Relaxed structures from a DFT study of the reaction SnCl4(g) + H* → SnCl3* + HCl(g) (exchange with a surface group; the two bonds swap partners) at a surface Ge atom next to Ge on H-covered Si(001)-2×1

They can include metastable forms and reference structures, such as a clean host or a free molecule. Learned potentials proposed many of the starting structures, and made any amorphous part.

A slab (Cl4Ge2H48Si110Sn), relaxed in r2SCAN+rVV10 with the first 64 atoms held:
165
Lattice="15.3748 0 0 0 15.3748 0 0 0 27.5" pbc="T T F"
H 1.922 0.789 6
H 5.766 0.789 6
H 9.609 0.789 6
H 13.453 0.789 6
H 1.922 3.055 6
H 5.766 3.055 6
H 9.609 3.055 6
H 13.453 3.055 6
H 1.922 4.633 6
H 5.766 4.633 6
H 9.609 4.633 6
H 13.453 4.633 6
H 1.922 6.899 6
H 5.766 6.899 6
H 9.609 6.899 6
H 13.453 6.899 6
H 1.922 8.476 6
H 5.766 8.476 6
H 9.609 8.476 6
H 13.453 8.476 6
H 1.922 10.742 6
H 5.766 10.742 6
H 9.609 10.742 6
H 13.453 10.742 6
H 1.922 12.32 6
H 5.766 12.32 6
H 9.609 12.32 6
H 13.453 12.32 6
H 1.922 14.586 6
H 5.766 14.586 6
H 9.609 14.586 6
H 13.453 14.586 6
Si 1.922 1.922 6.968
Si 5.766 1.922 6.968
Si 9.609 1.922 6.968
Si 13.453 1.922 6.968
Si 1.922 5.766 6.968
Si 5.766 5.766 6.968
Si 9.609 5.766 6.968
Si 13.453 5.766 6.968
Si 1.922 9.609 6.968
Si 5.766 9.609 6.968
Si 9.609 9.609 6.968
Si 13.453 9.609 6.968
Si 1.922 13.453 6.968
Si 5.766 13.453 6.968
Si 9.609 13.453 6.968
Si 13.453 13.453 6.968
Si 0 1.922 8.327
Si 3.844 1.922 8.327
Si 7.687 1.922 8.327
Si 11.531 1.922 8.327
Si 0 5.766 8.327
Si 3.844 5.766 8.327
Si 7.687 5.766 8.327
Si 11.531 5.766 8.327
Si 0 9.609 8.327
Si 3.844 9.609 8.327
Si 7.687 9.609 8.327
Si 11.531 9.609 8.327
Si 0 13.453 8.327
Si 3.844 13.453 8.327
Si 7.687 13.453 8.327
Si 11.531 13.453 8.327
Si 3.877 0 9.683
Si 7.653 0 9.683
Si 11.565 0 9.681
Si 15.343 0 9.681
Si 3.877 3.843 9.684
Si 7.653 3.844 9.686
Si 11.562 3.843 9.682
Si 15.345 3.843 9.681
Si 3.879 7.687 9.688
Si 7.654 7.687 9.69
Si 11.559 7.687 9.687
Si 15.344 7.687 9.685
Si 3.877 11.531 9.684
Si 7.653 11.53 9.686
Si 11.562 11.531 9.682
Si 15.345 11.532 9.681
Si 1.921 0 10.955
Si 9.61 0 10.952
Si 1.923 3.844 10.958
Si 9.608 3.845 10.959
Si 1.924 7.687 10.962
Si 9.607 7.687 10.97
Si 1.923 11.53 10.958
Si 9.608 11.53 10.959
Si 5.765 0 11.126
Si 13.454 0 11.119
Si 5.763 3.845 11.129
Si 13.454 3.838 11.115
Si 5.767 7.688 11.138
Si 13.451 7.687 11.122
Si 5.763 11.53 11.129
Si 13.454 11.537 11.115
Si 1.921 1.921 12.271
Si 9.61 1.919 12.269
Si 1.925 5.764 12.278
Si 9.607 5.761 12.285
Si 1.925 9.611 12.278
Si 9.607 9.614 12.285
Si 1.921 13.454 12.271
Si 9.61 13.456 12.269
Si 5.765 1.922 12.529
Si 13.454 1.919 12.52
Si 5.761 5.762 12.541
Si 13.456 5.756 12.512
Si 5.76 9.613 12.542
Si 13.456 9.618 12.512
Si 5.765 13.453 12.528
Si 13.454 13.456 12.52
Si 0.107 1.92 13.763
Si 3.731 1.92 13.766
Si 7.8 1.915 13.763
Si 11.425 1.914 13.759
Si 7.792 5.733 13.781
Si 11.436 5.734 13.757
Si 0.102 5.76 13.758
Si 3.729 5.764 13.786
Si 0.102 9.615 13.757
Si 3.728 9.611 13.787
Si 7.793 9.643 13.78
Si 11.437 9.641 13.756
Si 0.106 13.456 13.762
Si 3.731 13.455 13.765
Si 7.8 13.46 13.763
Si 11.425 13.462 13.759
Si 0.715 0 14.985
Si 3.123 0 14.987
Si 8.409 0 14.985
Si 10.816 0 14.984
Si 0.706 3.841 14.984
Si 3.113 3.835 14.991
Si 8.418 3.819 14.996
Si 10.826 3.826 14.987
Si 0.686 7.688 14.972
Si 3.088 7.688 14.988
Ge 8.406 7.689 15.011
Ge 10.889 7.688 15.016
Si 0.705 11.533 14.982
Si 3.111 11.541 14.99
Si 10.826 11.549 14.986
Si 8.42 11.556 14.995
H 0.177 -0.001 16.378
H 3.658 0 16.38
H 7.871 0 16.378
H 11.356 0 16.376
H 0.167 3.842 16.376
H 3.633 3.81 16.389
H 7.896 3.798 16.392
H 11.367 3.827 16.378
H 0.151 7.688 16.366
H 3.558 7.686 16.402
H 0.166 11.532 16.375
H 11.367 11.548 16.377
H 3.629 11.566 16.389
H 7.899 11.577 16.392
H 7.916 7.69 16.468
H 11.432 7.689 16.452
Cl 5.731 5.76 17.344
Cl 5.727 9.617 17.317
Sn 6.037 7.698 18.549
Cl 8.123 7.709 19.514
Cl 4.461 7.71 20.225

A slab (Cl4Ge2H48Si110Sn), relaxed in r2SCAN+rVV10 with the first 64 atoms held:
165
Lattice="15.3748 0 0 0 15.3748 0 0 0 27.5" pbc="T T F"
H 1.922 0.789 6
H 5.766 0.789 6
H 9.609 0.789 6
H 13.453 0.789 6
H 1.922 3.055 6
H 5.766 3.055 6
H 9.609 3.055 6
H 13.453 3.055 6
H 1.922 4.633 6
H 5.766 4.633 6
H 9.609 4.633 6
H 13.453 4.633 6
H 1.922 6.899 6
H 5.766 6.899 6
H 9.609 6.899 6
H 13.453 6.899 6
H 1.922 8.476 6
H 5.766 8.476 6
H 9.609 8.476 6
H 13.453 8.476 6
H 1.922 10.742 6
H 5.766 10.742 6
H 9.609 10.742 6
H 13.453 10.742 6
H 1.922 12.32 6
H 5.766 12.32 6
H 9.609 12.32 6
H 13.453 12.32 6
H 1.922 14.586 6
H 5.766 14.586 6
H 9.609 14.586 6
H 13.453 14.586 6
Si 1.922 1.922 6.968
Si 5.766 1.922 6.968
Si 9.609 1.922 6.968
Si 13.453 1.922 6.968
Si 1.922 5.766 6.968
Si 5.766 5.766 6.968
Si 9.609 5.766 6.968
Si 13.453 5.766 6.968
Si 1.922 9.609 6.968
Si 5.766 9.609 6.968
Si 9.609 9.609 6.968
Si 13.453 9.609 6.968
Si 1.922 13.453 6.968
Si 5.766 13.453 6.968
Si 9.609 13.453 6.968
Si 13.453 13.453 6.968
Si 0 1.922 8.327
Si 3.844 1.922 8.327
Si 7.687 1.922 8.327
Si 11.531 1.922 8.327
Si 0 5.766 8.327
Si 3.844 5.766 8.327
Si 7.687 5.766 8.327
Si 11.531 5.766 8.327
Si 0 9.609 8.327
Si 3.844 9.609 8.327
Si 7.687 9.609 8.327
Si 11.531 9.609 8.327
Si 0 13.453 8.327
Si 3.844 13.453 8.327
Si 7.687 13.453 8.327
Si 11.531 13.453 8.327
Si 3.875 0 9.683
Si 7.654 0 9.683
Si 11.566 0 9.682
Si 15.342 0 9.684
Si 3.875 3.843 9.683
Si 7.655 3.844 9.684
Si 11.564 3.843 9.683
Si 15.343 3.843 9.683
Si 3.878 7.687 9.685
Si 7.657 7.688 9.687
Si 11.561 7.687 9.687
Si 15.34 7.687 9.686
Si 3.875 11.531 9.683
Si 7.655 11.531 9.684
Si 11.564 11.531 9.684
Si 15.343 11.532 9.683
Si 1.922 0 10.958
Si 9.61 0 10.953
Si 1.922 3.844 10.958
Si 9.61 3.843 10.958
Si 1.922 7.687 10.959
Si 9.609 7.687 10.969
Si 1.922 11.531 10.958
Si 9.61 11.531 10.958
Si 5.764 0 11.123
Si 13.454 0 11.126
Si 5.763 3.841 11.122
Si 13.455 3.841 11.123
Si 5.768 7.687 11.129
Si 13.45 7.687 11.13
Si 5.763 11.533 11.122
Si 13.455 11.534 11.123
Si 1.922 1.922 12.274
Si 9.611 1.92 12.27
Si 1.922 5.766 12.275
Si 9.61 5.76 12.281
Si 1.922 9.609 12.275
Si 9.61 9.614 12.282
Si 1.921 13.453 12.274
Si 9.61 13.455 12.269
Si 5.764 1.92 12.525
Si 13.453 1.921 12.528
Si 5.762 5.76 12.526
Si 13.455 5.759 12.527
Si 5.762 9.614 12.526
Si 13.455 9.615 12.527
Si 5.764 13.454 12.524
Si 13.453 13.454 12.527
Si 0.11 1.922 13.768
Si 3.734 1.922 13.767
Si 7.797 1.915 13.759
Si 11.421 1.916 13.765
Si 7.79 5.733 13.765
Si 11.427 5.737 13.767
Si 0.11 5.764 13.769
Si 3.734 5.765 13.769
Si 0.11 9.61 13.768
Si 3.734 9.61 13.769
Si 7.79 9.641 13.765
Si 11.428 9.638 13.768
Si 0.109 13.453 13.768
Si 3.734 13.454 13.767
Si 7.796 13.46 13.759
Si 11.42 13.459 13.765
Si 0.718 0 14.988
Si 3.126 0 14.987
Si 8.404 0 14.983
Si 10.811 -0.001 14.986
Si 0.718 3.843 14.988
Si 3.127 3.843 14.988
Si 8.4 3.823 14.992
Si 10.81 3.827 14.995
Si 0.718 7.688 14.987
Si 3.127 7.687 14.989
Ge 8.375 7.687 15.01
Ge 10.867 7.686 15.028
Si 0.718 11.532 14.988
Si 3.126 11.533 14.988
Si 10.81 11.549 14.995
Si 8.4 11.552 14.993
H 0.183 0 16.382
H 3.662 -0.001 16.381
H 7.864 0 16.375
H 11.347 0 16.38
H 0.183 3.843 16.382
H 3.664 3.843 16.382
H 7.848 3.808 16.378
H 11.353 3.824 16.386
H 0.182 7.688 16.381
H 3.661 7.687 16.384
H 7.78 7.686 16.429
H 11.442 7.685 16.449
H 0.183 11.532 16.382
H 3.662 11.536 16.382
H 7.847 11.564 16.378
H 11.353 11.555 16.386
Cl 9.544 5.781 18.287
Cl 9.537 9.591 18.299
Cl 6.34 7.679 18.999
Sn 8.629 7.681 19.21
Cl 9.129 7.673 21.455

A slab (Cl3Ge2H47Si110Sn), relaxed in r2SCAN+rVV10 with the first 64 atoms held:
163
Lattice="15.3748 0 0 0 15.3748 0 0 0 27.5" pbc="T T F"
H 1.922 0.789 6
H 5.766 0.789 6
H 9.609 0.789 6
H 13.453 0.789 6
H 1.922 3.055 6
H 5.766 3.055 6
H 9.609 3.055 6
H 13.453 3.055 6
H 1.922 4.633 6
H 5.766 4.633 6
H 9.609 4.633 6
H 13.453 4.633 6
H 1.922 6.899 6
H 5.766 6.899 6
H 9.609 6.899 6
H 13.453 6.899 6
H 1.922 8.476 6
H 5.766 8.476 6
H 9.609 8.476 6
H 13.453 8.476 6
H 1.922 10.742 6
H 5.766 10.742 6
H 9.609 10.742 6
H 13.453 10.742 6
H 1.922 12.32 6
H 5.766 12.32 6
H 9.609 12.32 6
H 13.453 12.32 6
H 1.922 14.586 6
H 5.766 14.586 6
H 9.609 14.586 6
H 13.453 14.586 6
Si 1.922 1.922 6.968
Si 5.766 1.922 6.968
Si 9.609 1.922 6.968
Si 13.453 1.922 6.968
Si 1.922 5.766 6.968
Si 5.766 5.766 6.968
Si 9.609 5.766 6.968
Si 13.453 5.766 6.968
Si 1.922 9.609 6.968
Si 5.766 9.609 6.968
Si 9.609 9.609 6.968
Si 13.453 9.609 6.968
Si 1.922 13.453 6.968
Si 5.766 13.453 6.968
Si 9.609 13.453 6.968
Si 13.453 13.453 6.968
Si 0 1.922 8.327
Si 3.844 1.922 8.327
Si 7.687 1.922 8.327
Si 11.531 1.922 8.327
Si 0 5.766 8.327
Si 3.844 5.766 8.327
Si 7.687 5.766 8.327
Si 11.531 5.766 8.327
Si 0 9.609 8.327
Si 3.844 9.609 8.327
Si 7.687 9.609 8.327
Si 11.531 9.609 8.327
Si 0 13.453 8.327
Si 3.844 13.453 8.327
Si 7.687 13.453 8.327
Si 11.531 13.453 8.327
Si 3.876 0 9.684
Si 7.652 0 9.684
Si 11.565 0 9.682
Si 15.344 0 9.683
Si 3.873 3.843 9.682
Si 7.652 3.844 9.685
Si 11.566 3.843 9.682
Si 15.345 3.843 9.683
Si 3.876 7.687 9.686
Si 7.653 7.687 9.688
Si 11.563 7.687 9.686
Si 15.345 7.687 9.686
Si 3.873 11.532 9.682
Si 7.653 11.531 9.685
Si 11.566 11.532 9.682
Si 15.345 11.532 9.683
Si 1.922 0 10.959
Si 9.61 0 10.953
Si 1.922 3.845 10.961
Si 9.611 3.838 10.955
Si 1.923 7.687 10.965
Si 9.608 7.687 10.964
Si 1.922 11.53 10.961
Si 9.611 11.536 10.955
Si 5.764 0 11.127
Si 13.455 0 11.122
Si 5.76 3.839 11.124
Si 13.455 3.838 11.12
Si 5.765 7.687 11.132
Si 13.452 7.687 11.126
Si 5.76 11.536 11.124
Si 13.455 11.536 11.12
Si 1.923 1.921 12.275
Si 9.611 1.918 12.272
Si 1.926 5.764 12.281
Si 9.615 5.759 12.275
Si 1.926 9.611 12.28
Si 9.615 9.616 12.275
Si 1.923 13.453 12.275
Si 9.61 13.457 12.272
Si 5.761 1.921 12.531
Si 13.457 1.919 12.524
Si 5.744 5.759 12.528
Si 13.461 5.759 12.52
Si 5.744 9.616 12.528
Si 13.461 9.616 12.52
Si 5.761 13.454 12.531
Si 13.457 13.456 12.524
Si 7.782 5.703 13.744
Si 7.782 9.672 13.744
Si 0.11 1.921 13.767
Si 3.731 1.923 13.773
Si 7.798 1.913 13.764
Si 11.426 1.912 13.761
Si 11.434 5.728 13.761
Si 0.109 5.762 13.767
Si 3.727 5.765 13.793
Si 0.109 9.613 13.767
Si 3.727 9.61 13.791
Si 11.434 9.647 13.761
Si 0.11 13.454 13.767
Si 3.731 13.452 13.773
Si 7.798 13.462 13.764
Si 11.426 13.463 13.761
Ge 8.408 7.688 14.918
Si 0.717 0 14.989
Si 3.125 0 14.991
Si 8.408 0 14.989
Si 10.815 0 14.988
Si 0.713 3.841 14.99
Si 3.121 3.838 15.003
Si 8.415 3.817 15
Si 10.821 3.822 14.991
Si 0.702 7.687 14.984
Si 3.107 7.688 15.006
Ge 10.899 7.687 15.024
Si 0.713 11.534 14.99
Si 3.122 11.536 15.003
Si 8.415 11.558 15
Si 10.821 11.553 14.992
H 0.177 0 16.38
H 3.66 0 16.384
H 7.868 0 16.381
H 11.356 0 16.379
H 0.168 3.84 16.379
H 3.645 3.822 16.398
H 7.884 3.823 16.391
H 11.363 3.829 16.382
H 0.157 7.687 16.373
H 3.606 7.69 16.407
H 0.168 11.534 16.38
H 7.882 11.549 16.391
H 11.363 11.546 16.382
H 3.647 11.551 16.398
H 11.376 7.687 16.48
Sn 7.242 7.679 17.255
Cl 5.803 5.839 17.52
Cl 5.818 9.524 17.55
Cl 8.609 7.656 19.146
